Relaxed structures from a DFT study of these cases:
- tris(acetylacetonato)ruthenium adsorbed on a full inhibitor layer of bis(dimethylamino)dimethylsilane (bound by SiMe2(NMe2)2 + H* → SiC4H12N* + C2H7N; 0.7 per nm²) on methylated amorphous SiO2 (a model of SiOCH), with 2.8 Si-CH3 and 1.4 OH per nm²
- the reaction O-H* + Ru(acac)3 → O-Ru(acac)2* + Hacac (Ru(acac)3 = tris(acetylacetonato)ruthenium) at a full inhibitor layer of bis(dimethylamino)dimethylsilane (bound by SiMe2(NMe2)2 + H* → SiC4H12N* + C2H7N; 0.7 per nm²) on methylated amorphous SiO2 (a model of SiOCH), with 2.8 Si-CH3 and 1.4 OH per nm²
- the reaction O-[C4H12NSi]* + Ru(acac)3 → O-Ru(acac)2* + [C4H12NSi]acac (Ru(acac)3 = tris(acetylacetonato)ruthenium) at a full inhibitor layer of bis(dimethylamino)dimethylsilane (bound by SiMe2(NMe2)2 + H* → SiC4H12N* + C2H7N; 0.7 per nm²) on methylated amorphous SiO2 (a model of SiOCH), with 2.8 Si-CH3 and 1.4 OH per nm²

They can include metastable forms and reference structures, such as a clean host or a free molecule. Learned potentials proposed many of the starting structures, and made any amorphous part.

A slab (C23H52NO62RuSi30, net moment 1 μB), relaxed in r2SCAN+rVV10 with the first 34 atoms held:
169
Lattice="12.0481 0 0 -0.1842 12.0409 0 0 0 30" pbc="T T F"
H 6.495 8.504 6
H 1.397 2.37 6.221
H 5.891 4.253 6.189
H 11.44 11.547 6.236
O 0.269 11.591 6.618
O 0.771 2.226 6.933
O 8.161 3.645 7.092
H 10.633 4.226 7.212
Si 6.606 3.958 7.436
Si 6.571 8.685 7.449
Si 0.771 0.764 7.654
O 7.192 10.182 7.744
H 2.94 4.14 7.884
Si 9.444 3.98 8.027
O 5.941 2.668 8.148
O 7.549 7.546 8.092
O 5.076 8.57 8.086
O 2.237 0.405 8.21
O 6.488 5.182 8.481
O 9.145 0.083 8.704
O 11.695 0.874 8.784
O 9.067 5.368 8.81
O 3.884 10.753 8.875
O 9.703 2.679 8.951
Si 7.654 6.183 8.968
Si 7.948 10.878 9.001
Si 3.326 0.06 9.346
Si 10.2 1.178 9.301
Si 4.285 9.267 9.312
O 8.806 9.659 9.647
O 2.968 8.441 9.835
O 6.863 11.426 10.101
O 5.329 9.28 10.562
O 2.308 11.819 10.685
Si 3.016 4.295 9.327
O 3.012 5.889 9.47
O 4.473 1.163 9.662
Si 5.367 2.514 9.67
O 4.383 3.745 9.991
O 1.799 3.582 10.13
O 7.311 6.458 10.52
Si 2.843 7.024 10.576
O 6.533 2.631 10.812
O 10.322 1.083 10.902
Si 9.201 9.482 11.213
O 1.391 6.798 11.267
O 11.721 3.262 11.52
O 10.679 10.028 11.481
Si 1.291 3.312 11.645
O 4.124 7.034 11.588
O 9.018 7.969 11.72
Si 7.092 11.469 11.716
Si 10.463 2.335 11.919
O 9.038 3.158 11.863
Si 4.968 8.4 11.917
Si 7.577 2.416 12.038
Si 7.677 7.087 11.958
Si 2.003 0.296 12.131
O 7.93 0.85 12.058
O 8.175 10.352 12.097
O 1.959 1.931 12.21
O 0.317 11.827 12.334
O 6.405 7.959 12.516
O 1.683 4.58 12.606
Si 1.15 6.125 12.73
Si 11.428 10.607 12.788
O 5.866 11.269 12.751
O 3.981 9.253 12.869
O 8.009 5.972 13.052
O 0.259 9.353 13.302
O 2.739 11.624 13.26
O 10.768 1.824 13.405
O 11.707 6.113 13.362
O 7.077 2.763 13.542
H 9.244 3.901 13.72
O 1.935 7.183 13.702
O 10.401 11.245 13.884
Si 3.356 10.287 13.952
H 3.94 5.523 14.187
Si 1.135 8.473 14.34
Si 5.964 11.255 14.418
Si 10.326 0.71 14.491
O 9.228 4.289 14.604
Si 8.538 5.774 14.587
H 4.627 3.963 14.724
H 7.041 9.113 14.743
H 8.269 10.373 14.731
O 8.771 0.992 14.811
H 2.897 4.236 14.806
O 6.221 0.736 14.937
Si 7.386 1.865 14.912
C 3.87 4.723 14.922
O 2.268 9.496 14.873
Si 11.327 6.456 14.95
O 9.744 6.817 14.96
O 4.527 10.718 14.955
C 7.264 10.131 15.067
O 0.098 7.824 15.393
H 6.348 5.337 15.523
H 11.585 4.117 15.689
H 6.779 7.035 15.687
O 11.228 0.916 15.791
H 1.515 1.869 15.778
C 7.162 6.015 15.765
H 3.417 7.193 15.787
C 11.844 5.1 16.082
H 7.238 10.153 16.16
H 0.872 5.145 16.272
C 3.994 5.227 16.328
H 2.678 0.722 16.478
C 7.301 2.755 16.503
H 6.358 3.287 16.642
H 8.133 3.439 16.648
C 3.693 6.564 16.622
C 2.007 1.568 16.704
H 0.443 10.324 16.72
H 7.439 5.845 16.807
H 10.75 10.092 16.876
H 2.629 2.397 17.054
H 11.35 5.214 17.05
H 3.833 9.204 17.1
O 4.396 4.36 17.168
Si 11.604 0.419 17.313
H 7.351 1.987 17.28
C 11.613 10.608 17.305
N 1.014 1.235 17.718
C 3.812 7.185 17.867
C 3.515 8.652 17.984
H 2.433 8.792 18.08
H 9.318 0.363 18.244
H 9.995 1.994 18.318
H 11.76 10.22 18.317
C 10.226 0.935 18.456
H 9.069 4.562 18.732
H 3.991 9.054 18.877
H 2.065 11.988 18.888
H 5.31 0.161 18.988
C 1.637 0.861 18.978
H 0.176 3.286 19.005
O 4.155 6.615 18.962
O 2.433 4.377 19.065
Ru 4.406 4.642 19.159
O 6.404 4.902 19.183
H 2.297 1.659 19.327
O 4.589 2.671 19.394
H 10.476 0.777 19.507
H 11.813 4.926 19.517
C 7.216 4.042 19.643
H 0.879 0.682 19.746
C 8.643 4.497 19.738
C 5.667 2.094 19.783
C 0.255 3.999 19.829
C 5.534 0.61 19.96
C 6.896 2.716 19.984
C 1.702 4.274 20.107
H 8.683 5.496 20.173
H 7.714 2.088 20.312
H 9.251 3.811 20.322
H 6.437 0.158 20.363
H 4.687 0.39 20.612
H 11.788 3.62 20.71
O 4.463 4.872 21.137
C 2.137 4.415 21.432
C 3.43 4.716 21.874
H 1.381 4.309 22.197
C 3.69 4.897 23.342
H 4.045 5.914 23.519
H 4.488 4.222 23.657
H 2.802 4.717 23.944

A slab (C23H52NO62RuSi30, net moment 1 μB), relaxed in r2SCAN+rVV10 with the first 34 atoms held:
169
Lattice="12.0481 0 0 -0.1842 12.0409 0 0 0 30" pbc="T T F"
H 6.495 8.504 6
H 1.397 2.37 6.221
H 5.891 4.253 6.189
H 11.44 11.547 6.236
O 0.269 11.591 6.618
O 0.771 2.226 6.933
O 8.161 3.645 7.092
H 10.633 4.226 7.212
Si 6.606 3.958 7.436
Si 6.571 8.685 7.449
Si 0.771 0.764 7.654
O 7.192 10.182 7.744
H 2.94 4.14 7.884
Si 9.444 3.98 8.027
O 5.941 2.668 8.148
O 7.549 7.546 8.092
O 5.076 8.57 8.086
O 2.237 0.405 8.21
O 6.488 5.182 8.481
O 9.145 0.083 8.704
O 11.695 0.874 8.784
O 9.067 5.368 8.81
O 3.884 10.753 8.875
O 9.703 2.679 8.951
Si 7.654 6.183 8.968
Si 7.948 10.878 9.001
Si 3.326 0.06 9.346
Si 10.2 1.178 9.301
Si 4.285 9.267 9.312
O 8.806 9.659 9.647
O 2.968 8.441 9.835
O 6.863 11.426 10.101
O 5.329 9.28 10.562
O 2.308 11.819 10.685
Si 3.014 4.297 9.328
O 3.015 5.891 9.469
O 4.474 1.163 9.662
Si 5.366 2.515 9.67
O 4.378 3.742 9.992
O 1.793 3.594 10.133
O 7.309 6.462 10.519
Si 2.847 7.024 10.577
O 6.534 2.637 10.811
O 10.32 1.081 10.903
Si 9.205 9.482 11.213
O 1.397 6.796 11.273
O 11.721 3.253 11.534
O 10.685 10.026 11.478
Si 1.291 3.311 11.648
O 4.127 7.034 11.588
O 9.017 7.97 11.721
Si 7.094 11.468 11.714
Si 10.464 2.325 11.93
O 9.041 3.153 11.875
Si 4.966 8.404 11.919
Si 7.574 2.417 12.04
Si 7.673 7.091 11.957
Si 2.008 0.296 12.133
O 7.925 0.852 12.055
O 8.183 10.357 12.096
O 1.968 1.932 12.202
O 0.32 11.831 12.337
O 6.404 7.965 12.518
O 1.678 4.577 12.617
Si 1.152 6.125 12.735
O 5.869 11.259 12.748
Si 11.437 10.604 12.785
O 3.973 9.252 12.868
O 7.996 5.971 13.05
O 0.278 9.351 13.284
O 2.751 11.625 13.254
O 10.769 1.807 13.416
O 11.705 6.124 13.36
O 7.069 2.762 13.543
H 9.244 3.906 13.718
O 1.936 7.175 13.716
O 10.408 11.229 13.886
Si 3.353 10.288 13.956
H 4.092 5.588 14.207
Si 1.141 8.477 14.338
Si 5.97 11.244 14.412
Si 10.317 0.689 14.499
O 9.231 4.298 14.601
Si 8.533 5.779 14.581
H 8.275 10.354 14.722
O 8.758 0.977 14.791
H 4.572 3.964 14.781
H 2.883 4.434 14.766
H 7.037 9.104 14.76
O 6.209 0.728 14.931
Si 7.378 1.854 14.907
C 3.896 4.805 14.939
Si 11.313 6.48 14.941
O 9.731 6.837 14.941
O 2.271 9.493 14.879
H 1.242 2.221 15.042
O 4.536 10.702 14.951
H 2.961 1.805 15.104
C 7.27 10.125 15.067
O 0.087 7.846 15.388
H 6.37 5.304 15.557
C 2.062 1.952 15.712
H 11.589 4.145 15.655
H 6.758 7.016 15.689
O 11.163 0.887 15.831
C 7.17 6.007 15.776
H 3.477 7.278 15.775
C 11.811 5.124 16.082
H 7.254 10.163 16.16
H 0.827 5.186 16.325
C 4.01 5.308 16.347
N 1.75 0.727 16.435
H 2.258 2.797 16.391
C 7.291 2.742 16.5
H 6.334 3.247 16.649
H 8.1 3.454 16.629
C 3.757 6.661 16.618
H 3.763 0.205 16.733
H 7.47 5.858 16.815
H -0.04 10.107 16.867
H 11.26 5.207 17.023
Si 0.154 0.539 17.055
O 4.364 4.438 17.208
H 4.312 9.33 17.151
C 2.852 0.362 17.32
H 7.373 1.978 17.279
C 11.749 10.836 17.637
H 2.682 9.016 17.697
C 3.965 7.316 17.831
H 2.446 11.47 17.841
C 3.732 8.797 17.907
H 10.695 10.691 17.89
H 11.911 2.786 17.976
H 3.064 1.144 18.064
C 11.809 1.779 18.39
H 0.284 10.605 18.531
H 9.12 3.937 18.716
H 10.789 1.669 18.769
O 4.367 6.768 18.919
H 3.988 9.162 18.9
O 6.468 4.841 19.134
H 0.453 1.699 19.233
O 2.446 4.813 19.178
Ru 4.444 4.798 19.182
H 0.12 6.067 19.202
H 4.985 0.193 19.363
O 4.433 2.825 19.538
C 7.198 3.935 19.637
H 11.951 4.361 19.57
C 8.67 4.234 19.668
H 8.83 5.304 19.796
C 5.456 2.177 19.959
C 0.294 5.301 19.963
C 6.749 2.679 20.084
C 1.77 5.176 20.202
C 5.182 0.739 20.289
H 7.502 2.004 20.468
H 9.177 3.682 20.458
H 6.017 0.268 20.803
H 4.281 0.668 20.9
H 11.8 5.568 20.868
O 4.623 5.146 21.139
C 2.283 5.457 21.474
C 3.621 5.412 21.882
H 1.559 5.727 22.231
C 3.971 5.693 23.315
H 4.706 6.498 23.356
H 4.441 4.809 23.752
H 3.1 5.964 23.908

A slab (C23H52NO62RuSi30, net moment 1 μB), relaxed in r2SCAN+rVV10 with the first 34 atoms held:
169
Lattice="12.0481 0 0 -0.1842 12.0409 0 0 0 30" pbc="T T F"
H 6.495 8.504 6
H 1.397 2.37 6.221
H 5.891 4.253 6.189
H 11.44 11.547 6.236
O 0.269 11.591 6.618
O 0.771 2.226 6.933
O 8.161 3.645 7.092
H 10.633 4.226 7.212
Si 6.606 3.958 7.436
Si 6.571 8.685 7.449
Si 0.771 0.764 7.654
O 7.192 10.182 7.744
H 2.94 4.14 7.884
Si 9.444 3.98 8.027
O 5.941 2.668 8.148
O 7.549 7.546 8.092
O 5.076 8.57 8.086
O 2.237 0.405 8.21
O 6.488 5.182 8.481
O 9.145 0.083 8.704
O 11.695 0.874 8.784
O 9.067 5.368 8.81
O 3.884 10.753 8.875
O 9.703 2.679 8.951
Si 7.654 6.183 8.968
Si 7.948 10.878 9.001
Si 3.326 0.06 9.346
Si 10.2 1.178 9.301
Si 4.285 9.267 9.312
O 8.806 9.659 9.647
O 2.968 8.441 9.835
O 6.863 11.426 10.101
O 5.329 9.28 10.562
O 2.308 11.819 10.685
Si 3.012 4.296 9.328
O 3.007 5.89 9.473
O 4.474 1.164 9.663
Si 5.366 2.516 9.67
O 4.379 3.744 9.991
O 1.794 3.588 10.133
O 7.31 6.461 10.519
Si 2.845 7.025 10.579
O 6.533 2.638 10.812
O 10.321 1.081 10.903
Si 9.205 9.483 11.213
O 1.396 6.801 11.279
O 11.721 3.254 11.535
O 10.685 10.027 11.48
Si 1.292 3.31 11.649
O 4.128 7.032 11.587
O 9.019 7.97 11.721
Si 7.093 11.467 11.715
Si 10.464 2.324 11.929
O 9.04 3.153 11.874
Si 4.968 8.402 11.918
Si 7.574 2.417 12.04
Si 7.676 7.09 11.957
Si 2.008 0.295 12.133
O 7.924 0.851 12.054
O 8.182 10.357 12.097
O 1.968 1.931 12.206
O 0.321 11.829 12.338
O 6.406 7.962 12.517
O 1.681 4.577 12.616
Si 1.152 6.123 12.739
O 5.868 11.259 12.748
Si 11.439 10.602 12.787
O 3.975 9.249 12.868
O 8.003 5.97 13.049
O 0.28 9.348 13.284
O 2.751 11.622 13.253
O 10.768 1.805 13.414
O 11.705 6.119 13.365
O 7.069 2.76 13.544
H 9.247 3.9 13.713
O 1.937 7.171 13.724
O 10.413 11.227 13.892
Si 3.354 10.286 13.954
H 4.028 5.564 14.246
Si 1.141 8.474 14.341
Si 5.968 11.244 14.413
Si 10.318 0.688 14.499
O 9.235 4.29 14.597
Si 8.534 5.77 14.581
H 8.273 10.352 14.715
O 8.757 0.97 14.788
H 4.52 3.938 14.806
H 2.832 4.411 14.84
H 7.033 9.103 14.764
O 6.207 0.728 14.932
Si 7.38 1.851 14.907
Si 11.314 6.476 14.947
O 2.273 9.49 14.879
C 3.851 4.781 14.982
O 9.731 6.826 14.952
O 4.534 10.702 14.951
H 1.295 2.195 15.098
C 7.269 10.125 15.066
H 2.997 1.713 15.168
O 0.083 7.846 15.39
H 6.35 5.312 15.513
H 11.586 4.142 15.673
H 6.771 7.011 15.701
O 11.162 0.901 15.83
C 2.099 1.887 15.772
C 7.161 5.992 15.765
H 3.518 7.268 15.825
C 11.823 5.123 16.088
H 7.258 10.167 16.159
H 0.844 5.179 16.308
C 4.005 5.281 16.387
N 1.734 0.665 16.477
H 2.322 2.716 16.463
C 7.305 2.735 16.502
H 8.133 3.425 16.637
H 6.362 3.263 16.653
C 3.793 6.644 16.663
H 3.72 0.057 16.804
H 7.44 5.808 16.804
H -0.093 10.083 16.88
H 11.295 5.218 17.04
Si 0.123 0.516 17.069
H 3.502 9.216 17.064
O 4.358 4.405 17.239
H 7.368 1.965 17.277
C 2.807 0.253 17.376
C 11.658 10.818 17.631
H 10.588 10.688 17.814
C 4.044 7.287 17.873
H 2.351 11.37 17.892
H 11.938 2.765 18.012
C 3.914 8.776 17.969
H 3.038 1.024 18.126
H 4.899 9.213 18.159
C 11.787 1.756 18.407
H 0.128 10.576 18.562
H 9.092 4.147 18.709
H 10.753 1.68 18.754
H 3.285 9.026 18.826
O 4.434 6.721 18.959
O 2.469 4.8 19.22
Ru 4.465 4.752 19.215
O 6.487 4.771 19.158
H 0.161 6.071 19.244
H 5.031 0.128 19.324
H 0.402 1.637 19.268
O 4.432 2.774 19.555
H 11.965 4.375 19.642
C 7.208 3.858 19.662
C 8.677 4.165 19.721
C 5.45 2.111 19.962
C 0.327 5.316 20.016
C 6.749 2.6 20.091
H 8.823 5.172 20.115
C 1.803 5.168 20.248
C 5.169 0.668 20.265
H 9.225 3.446 20.328
H 7.494 1.913 20.469
H 5.98 0.2 20.818
H 4.236 0.583 20.824
H 11.844 5.607 20.92
O 4.66 5.083 21.173
C 2.326 5.437 21.518
C 3.666 5.367 21.921
H 1.612 5.719 22.279
C 4.027 5.638 23.353
H 4.775 6.433 23.392
H 4.487 4.746 23.783
H 3.165 5.92 23.952

A slab (C8H31NO56Si30), relaxed in r2SCAN+rVV10 with the first 34 atoms held:
126
Lattice="12.0481 0 0 -0.1842 12.0409 0 0 0 27.5" pbc="T T F"
H 6.495 8.504 6
H 1.397 2.37 6.221
H 5.891 4.253 6.189
H 11.44 11.547 6.235
O 0.269 11.591 6.618
O 0.771 2.226 6.933
O 8.161 3.645 7.092
H 10.633 4.226 7.212
Si 6.606 3.958 7.436
Si 6.571 8.685 7.449
Si 0.771 0.764 7.654
O 7.192 10.182 7.743
H 2.94 4.14 7.884
Si 9.444 3.98 8.027
O 5.941 2.668 8.148
O 7.549 7.546 8.092
O 5.076 8.57 8.086
O 2.237 0.405 8.21
O 6.488 5.182 8.481
O 9.145 0.083 8.704
O 11.695 0.874 8.784
O 9.067 5.368 8.81
O 3.884 10.753 8.875
O 9.703 2.679 8.951
Si 7.654 6.183 8.968
Si 7.948 10.878 9
Si 3.326 0.06 9.347
Si 10.2 1.178 9.301
Si 4.285 9.267 9.312
O 8.806 9.659 9.647
O 2.968 8.441 9.835
O 6.863 11.426 10.101
O 5.329 9.28 10.562
O 2.308 11.819 10.685
Si 3.009 4.3 9.326
O 3.016 5.896 9.454
O 4.468 1.164 9.657
Si 5.358 2.516 9.664
O 4.373 3.745 9.987
O 1.791 3.611 10.147
O 7.311 6.461 10.518
Si 2.856 7.021 10.569
O 6.518 2.626 10.798
O 10.329 1.103 10.905
Si 9.192 9.488 11.22
O 1.41 6.791 11.273
O 11.713 3.284 11.535
O 10.663 10.045 11.512
O 4.138 7.025 11.576
Si 1.282 3.318 11.658
O 9.014 7.974 11.733
Si 7.089 11.485 11.712
O 9.008 3.175 11.781
Si 10.429 2.378 11.911
Si 4.975 8.393 11.916
Si 7.572 2.44 12.018
Si 7.683 7.072 11.957
Si 2.004 0.294 12.132
O 7.917 0.865 12.073
O 8.165 10.361 12.099
O 1.956 1.931 12.203
O 0.316 11.835 12.351
O 6.41 7.939 12.524
O 1.676 4.574 12.646
Si 1.155 6.123 12.731
O 5.851 11.267 12.729
Si 11.415 10.631 12.815
O 3.979 9.235 12.869
O 8.033 5.926 13.023
O 2.746 11.61 13.25
O 11.687 6.143 13.321
O 0.234 9.369 13.336
O 10.73 1.859 13.401
O 7.027 2.794 13.506
O 1.917 7.174 13.728
O 10.399 11.288 13.919
Si 3.353 10.273 13.952
Si 1.127 8.477 14.35
Si 5.957 11.265 14.39
Si 10.28 0.76 14.491
Si 8.481 5.735 14.571
O 9.083 4.211 14.675
H 7.089 9.157 14.703
H 8.283 10.445 14.72
O 8.728 1.052 14.822
O 6.181 0.754 14.894
Si 7.33 1.904 14.868
Si 11.308 6.466 14.9
O 2.268 9.486 14.881
O 4.537 10.7 14.94
H 1.255 2.212 15.014
O 9.713 6.743 14.971
C 7.283 10.175 15.043
H 2.951 1.72 15.061
H 9.736 4.045 15.357
H 6.188 5.466 15.361
O 0.064 7.821 15.39
H 11.708 4.085 15.522
H 6.74 7.128 15.551
C 2.062 1.893 15.676
C 7.038 6.082 15.657
O 11.118 1.023 15.829
C 11.868 5.066 15.977
H 0.896 5.155 16.143
H 7.247 10.185 16.136
N 1.695 0.669 16.372
H 2.291 2.723 16.365
C 7.106 2.775 16.475
H 6.163 3.325 16.483
H 3.696 0.088 16.615
H 11.682 10.137 16.624
H 7.251 5.899 16.71
H 7.904 3.456 16.755
Si 0.099 0.527 17.009
H 11.389 5.089 16.959
C 2.786 0.188 17.21
H 7.032 1.996 17.237
C 11.59 10.812 17.477
H 2.367 11.245 17.616
H 10.562 10.744 17.844
H 3.008 0.869 18.048
H -0.012 2.715 18.15
H 0.195 10.442 18.269
C 11.847 1.679 18.445
H 10.817 1.618 18.803
H 0.457 1.451 19.286

A slab (C18H44NO60RuSi30, net moment 1 μB), relaxed in r2SCAN+rVV10 with the first 34 atoms held:
154
Lattice="12.0481 0 0 -0.1842 12.0409 0 0 0 30" pbc="T T F"
H 6.495 8.504 6
H 1.397 2.37 6.221
H 5.891 4.253 6.189
H 11.44 11.547 6.236
O 0.269 11.591 6.618
O 0.771 2.226 6.933
O 8.161 3.645 7.092
H 10.633 4.226 7.212
Si 6.606 3.958 7.436
Si 6.571 8.685 7.449
Si 0.771 0.764 7.654
O 7.192 10.182 7.744
H 2.94 4.14 7.884
Si 9.444 3.98 8.027
O 5.941 2.668 8.148
O 7.549 7.546 8.092
O 5.076 8.57 8.086
O 2.237 0.405 8.21
O 6.488 5.182 8.481
O 9.145 0.083 8.704
O 11.695 0.874 8.784
O 9.067 5.368 8.81
O 3.884 10.753 8.875
O 9.703 2.679 8.951
Si 7.654 6.183 8.968
Si 7.948 10.878 9.001
Si 3.326 0.06 9.346
Si 10.2 1.178 9.301
Si 4.285 9.267 9.312
O 8.806 9.659 9.647
O 2.968 8.441 9.835
O 6.863 11.426 10.101
O 5.329 9.28 10.562
O 2.308 11.819 10.685
Si 3.023 4.311 9.321
O 3.051 5.907 9.428
O 4.466 1.163 9.655
Si 5.356 2.512 9.659
O 4.377 3.742 9.99
O 1.798 3.652 10.151
O 7.327 6.42 10.536
Si 2.862 7.016 10.555
O 6.521 2.605 10.785
O 10.324 1.102 10.91
O 1.405 6.776 11.226
Si 9.181 9.471 11.228
O 11.712 3.287 11.497
O 10.64 10.056 11.55
O 4.134 7.018 11.573
O 9.007 3.192 11.726
Si 1.277 3.34 11.651
O 8.995 7.955 11.733
Si 7.091 11.483 11.706
Si 10.424 2.401 11.886
Si 4.966 8.391 11.907
Si 7.583 2.448 11.996
Si 7.668 7.042 11.986
Si 1.996 0.304 12.129
O 7.907 0.865 12.106
O 8.158 10.357 12.1
O 1.956 1.946 12.177
O 0.299 11.869 12.362
O 6.403 7.958 12.503
O 1.622 4.598 12.658
Si 1.111 6.16 12.698
O 5.832 11.229 12.684
O 3.952 9.227 12.85
Si 11.359 10.701 12.847
O 7.93 5.949 13.142
O 11.63 6.229 13.24
O 2.745 11.614 13.243
O 10.681 1.963 13.412
O 0.165 9.457 13.432
O 7.08 2.859 13.476
O 1.873 7.226 13.677
Si 3.352 10.27 13.937
O 10.329 11.413 13.913
Si 5.973 11.233 14.336
Si 1.096 8.507 14.356
Si 10.26 0.884 14.533
H 7.384 9.247 14.541
H 2.791 2.42 14.602
Si 8.258 6.179 14.75
O 9.621 7.122 14.71
O 6.214 0.728 14.788
H 1.049 2.645 14.794
Si 11.142 6.596 14.782
H 8.325 10.691 14.831
Si 7.255 1.972 14.852
O 2.266 9.494 14.879
O 4.564 10.665 14.913
O 8.736 1.25 14.973
H 6.213 7.63 14.98
C 7.356 10.231 15.002
C 1.972 2.415 15.327
H 11.038 4.171 15.355
O 0.054 7.803 15.388
O 8.692 4.856 15.566
C 6.772 6.913 15.575
H 0.554 4.887 15.733
O 11.201 1.067 15.82
H 5.522 3.186 15.841
C 11.52 5.058 15.765
H 6.105 6.072 15.788
H 3.964 0.862 15.942
N 1.883 1.113 15.968
H 2.17 3.225 16.052
H 7.204 10.102 16.077
C 6.509 2.919 16.237
H 11.859 10.367 16.365
H 7.013 3.826 16.534
H 7.038 7.366 16.531
C 3.132 0.801 16.646
Si 0.422 0.716 16.798
H 11.366 5.135 16.869
H 2.934 11.829 17.049
H 6.336 2.269 17.094
C 0.189 10.944 17.212
H 9.545 9.413 17.333
Ru 9.45 4.912 17.422
O 9.486 6.914 17.44
H 3.346 1.504 17.472
O 9.465 2.924 17.545
H 1.164 10.534 17.475
H 9.49 0.476 17.568
H 0.224 2.817 18.112
H 11.564 10.765 18.054
C 0.294 1.753 18.346
H 8.092 9.131 18.283
C 9.184 9.063 18.3
H 7.914 0.331 18.382
C 8.897 0.805 18.417
C 8.75 2.299 18.398
O 7.809 5.117 18.467
C 9.567 7.628 18.49
H 1.197 1.599 18.946
H 11.486 1.503 18.974
H 9.559 9.699 19.099
C 7.368 4.191 19.24
O 10.39 4.892 19.19
H 9.379 0.487 19.345
C 7.825 2.879 19.279
H 5.343 4.792 19.45
C 9.987 7.166 19.746
H 7.319 2.206 19.958
C 10.421 5.869 20.017
C 6.213 4.624 20.091
H 10.069 7.895 20.54
H 6.445 5.572 20.577
H 5.959 3.875 20.838
H 0.002 5.199 21.206
C 11.019 5.528 21.35
H 10.474 4.688 21.785
H 11.002 6.372 22.037

A slab (C8H31NO56Si30), relaxed in r2SCAN+rVV10 with the first 34 atoms held:
126
Lattice="12.0481 0 0 -0.1842 12.0409 0 0 0 27.5" pbc="T T F"
H 6.495 8.504 6
H 1.397 2.37 6.221
H 5.891 4.253 6.189
H 11.44 11.547 6.235
O 0.269 11.591 6.618
O 0.771 2.226 6.933
O 8.161 3.645 7.092
H 10.633 4.226 7.212
Si 6.606 3.958 7.436
Si 6.571 8.685 7.449
Si 0.771 0.764 7.654
O 7.192 10.182 7.743
H 2.94 4.14 7.884
Si 9.444 3.98 8.027
O 5.941 2.668 8.148
O 7.549 7.546 8.092
O 5.076 8.57 8.086
O 2.237 0.405 8.21
O 6.488 5.182 8.481
O 9.145 0.083 8.704
O 11.695 0.874 8.784
O 9.067 5.368 8.81
O 3.884 10.753 8.875
O 9.703 2.679 8.951
Si 7.654 6.183 8.968
Si 7.948 10.878 9
Si 3.326 0.06 9.347
Si 10.2 1.178 9.301
Si 4.285 9.267 9.312
O 8.806 9.659 9.647
O 2.968 8.441 9.835
O 6.863 11.426 10.101
O 5.329 9.28 10.562
O 2.308 11.819 10.685
Si 3.014 4.3 9.33
O 3.011 5.895 9.467
O 4.473 1.164 9.662
Si 5.365 2.516 9.669
O 4.381 3.746 9.989
O 1.799 3.603 10.15
O 7.306 6.467 10.516
Si 2.851 7.024 10.581
O 6.535 2.634 10.807
O 10.325 1.087 10.903
Si 9.207 9.485 11.213
O 1.41 6.787 11.294
O 11.728 3.259 11.544
O 10.684 10.033 11.486
O 4.138 7.031 11.582
Si 1.3 3.314 11.665
O 9.02 7.972 11.72
Si 7.095 11.469 11.713
Si 10.467 2.332 11.928
O 9.04 3.157 11.871
Si 4.967 8.403 11.919
Si 7.576 2.416 12.034
Si 7.674 7.097 11.951
Si 2.013 0.293 12.136
O 7.932 0.852 12.052
O 8.182 10.357 12.097
O 1.973 1.928 12.207
O 0.324 11.831 12.346
O 6.409 7.971 12.518
O 1.689 4.569 12.649
O 5.869 11.265 12.744
Si 1.161 6.117 12.757
Si 11.439 10.606 12.794
O 3.97 9.247 12.865
O 7.997 5.967 13.034
O 0.276 9.349 13.29
O 2.758 11.62 13.255
O 10.76 1.815 13.416
O 11.702 6.12 13.364
O 7.063 2.756 13.536
H 9.213 3.892 13.734
O 1.936 7.165 13.745
O 10.411 11.237 13.896
Si 3.355 10.279 13.959
Si 1.14 8.474 14.348
Si 5.971 11.243 14.408
Si 10.313 0.7 14.502
O 9.169 4.281 14.618
Si 8.5 5.774 14.572
H 8.285 10.374 14.688
O 8.754 0.986 14.8
H 7.058 9.117 14.751
O 6.205 0.727 14.931
Si 7.371 1.855 14.9
Si 11.298 6.482 14.94
O 2.267 9.496 14.884
O 4.545 10.691 14.946
H 2.877 1.94 14.979
O 9.708 6.813 14.951
H 1.162 2.363 15.054
C 7.289 10.14 15.053
H 6.229 5.467 15.429
O 0.064 7.85 15.384
C 2.024 2.068 15.654
C 7.103 6.046 15.732
H 6.826 7.102 15.723
O 11.152 0.926 15.835
H 11.379 4.178 15.8
H 0.855 5.044 16.077
C 11.814 5.135 16.082
H 7.289 10.183 16.145
H 2.266 2.898 16.339
N 1.755 0.825 16.358
H 3.788 0.334 16.523
C 7.26 2.758 16.492
H 6.365 3.377 16.543
H 8.134 3.373 16.688
H 7.361 5.78 16.758
H 0.156 10.131 16.779
Si 0.185 0.559 17.017
H 11.509 5.37 17.104
C 2.899 0.405 17.154
H 7.18 2 17.276
C 11.833 10.83 17.529
H 2.538 11.458 17.584
H 10.767 10.63 17.661
H 3.125 1.107 17.973
H 11.899 2.752 18.104
C 11.835 1.71 18.427
H 0.277 10.607 18.478
H 10.827 1.542 18.812
H 0.486 1.575 19.257
